Relaxed structures from a DFT study of interstitial O in amorphous In-Ga-Zn oxide (In:Ga:Zn = 3:1:1)

They can include metastable forms and reference structures, such as a clean host or a free molecule. Learned potentials proposed many of the starting structures, and made any amorphous part.

A periodic cell (Ga14In42O99Zn14, charge -2), relaxed in HSE06:
169
Lattice="12.9138 0 0 0 12.9138 0 0 0 12.9138" pbc="T T T"
In 4.978 7.463 0.03
O 3.793 12.512 0.086
In 4.863 10.73 0.169
Ga 4.991 0.937 0.417
Ga 9.368 1.365 0.508
O 11.219 1.593 0.477
In 1.771 2.511 0.506
O 3.906 2.532 0.483
O 1.149 5.977 0.648
O 8.748 9.596 0.582
O 11.696 8.37 0.68
Zn 2.355 9.129 0.998
In 12.863 12.693 0.986
O 11.261 5.019 1.143
O 8.535 6.067 1.132
O 6.018 5.079 1.247
Ga 2.824 5.925 1.347
O 1.049 10.795 1.267
O 6.392 11.71 1.342
Ga 11.947 3.167 1.494
O 6.208 8.37 1.554
O 3.611 7.503 1.691
O 11.246 11.196 1.677
O 5.952 1.506 1.83
In 12.455 6.696 1.792
Ga 12.492 9.696 1.765
O 1.806 0.581 1.918
O 3.808 10.217 1.996
O 8.837 1.065 2.217
In 5.095 3.469 2.179
O 1.028 8.337 2.2
In 7.494 10.029 2.198
O 0.745 3.004 2.348
O 3.228 4.509 2.375
Ga 7.215 0.171 2.481
In 7.069 6.56 2.6
In 2.659 11.774 2.589
O 12.07 0.519 2.83
In 9.828 4.981 2.842
O 10.924 3.246 3.095
In 4.654 8.628 3.156
O 8.348 11.62 3.185
In 10.253 12.498 3.219
O 8.307 8.424 3.432
O 11.978 9.288 3.511
O 11.028 6.61 3.579
In 0.862 1.1 3.744
O 7.995 5.06 3.692
O 0.81 6.096 3.675
In 1.918 4.159 3.936
Ga 1.423 7.866 3.938
O 5.707 7.031 4.028
O 6.014 9.976 4.057
O 1.149 11.601 4.143
O 5.36 3.304 4.156
In 10.221 8.543 4.213
O 6.623 0.586 4.286
O 3.818 12.388 4.39
O 2.509 2.134 4.539
O 3.159 7.966 4.468
Zn 4.508 1.615 4.677
O 10.761 11.008 4.81
Ga 12.617 10.51 4.879
O 9.966 0.842 4.963
Zn 6.836 4.268 5.028
In 11.254 2.52 5.13
In 5.835 11.771 5.056
Zn 8.151 1.381 5.192
In 12.193 5.657 5.187
O 0.254 3.783 5.263
O 0.697 8.82 5.341
In 7.366 8.927 5.378
O 10.472 4.508 5.526
In 4.378 6.627 5.59
O 3.01 4.891 5.663
O 12.876 1.216 5.796
In 2.35 11.588 5.88
O 9.263 8.283 6.033
O 8.059 3.133 6.14
Zn 1.425 2.431 6.245
O 7.673 10.96 6.153
O 5.767 5.258 6.414
In 9.709 11.844 6.362
O 5.093 1.875 6.56
O 5.851 8.106 6.582
O 0.138 11.152 6.589
O 0.347 6.513 6.726
O 2.877 9.842 6.756
Ga 1.67 8.407 6.89
O 4.954 11.751 6.958
In 4.36 3.859 7.125
Ga 9.519 4.31 7.106
O 8.259 0.491 7.174
Zn 1.861 5.349 7.239
O 3.079 7.19 7.272
O 2.118 12.866 7.448
O 2.71 2.559 7.595
O 10.626 2.785 7.644
Zn 6.824 6.61 7.633
In 4.711 9.63 7.586
O 10.831 0.046 7.749
In 6.971 2.166 7.675
In 0.015 0.128 7.778
O 10.341 10.405 7.89
In 3.964 0.677 7.957
O 8.261 5.309 7.969
Zn 9.487 8.711 7.984
Zn 12.322 9.999 8.046
In 7.034 11.864 8.091
O 10.869 5.229 8.408
O 0.691 8.602 8.437
Ga 9.775 1.334 8.569
O 3.272 4.916 8.657
In 12.554 6.636 8.738
O 6.369 10.064 8.687
O 5.703 3.4 8.79
O 0.561 4.575 8.767
O 5.886 0.571 8.876
Ga 11.845 3.622 8.9
Ga 3.752 6.734 9.031
O 8.057 7.838 8.989
O 0.121 1.966 9.246
O 10.937 7.861 9.172
O 8.344 2.276 9.264
O 5.599 6.533 9.287
O 12.558 11.531 9.346
O 4.171 8.719 9.418
In 2.018 3.07 9.474
In 9.383 6.288 9.607
In 10.426 11.644 9.694
O 8.351 11.934 9.724
Zn 6.482 4.88 9.823
O 3.469 1.405 10.056
In 6.367 8.599 10.1
O 2.363 7.052 10.229
O 10.534 0.823 10.258
In 5.526 1.988 10.376
In 2.451 9.145 10.534
O 11.071 3.555 10.642
O 2.175 11.264 10.718
Zn 9.134 3.154 10.754
O 8.189 4.948 10.803
O 12.566 6.279 10.966
Ga 0.357 11.113 11.006
O 10.408 10.011 11.054
In 12.116 1.692 11.349
In 11.583 8.241 11.318
O 0.485 9.289 11.325
Zn 2.698 0.088 11.366
O 2.316 3.775 11.406
O 5.884 3.755 11.488
In 1.571 5.717 11.531
In 7.375 12.034 11.516
O 10.001 6.873 11.598
O 6.226 10.334 11.588
O 6.705 7.405 11.816
O 6.122 0.741 11.88
Zn 11.547 4.921 12.033
Zn 4.137 4.067 12.074
O 12.086 12.007 12.081
O 1.079 0.947 12.181
O 3.628 9.08 12.371
O 3.669 5.86 12.554
O 8.701 2.887 12.657
O 12.865 3.409 12.684
O 8.99 12.613 12.651
In 7.492 4.582 12.766
In 8.579 7.729 12.764
In 10.228 10.946 12.849
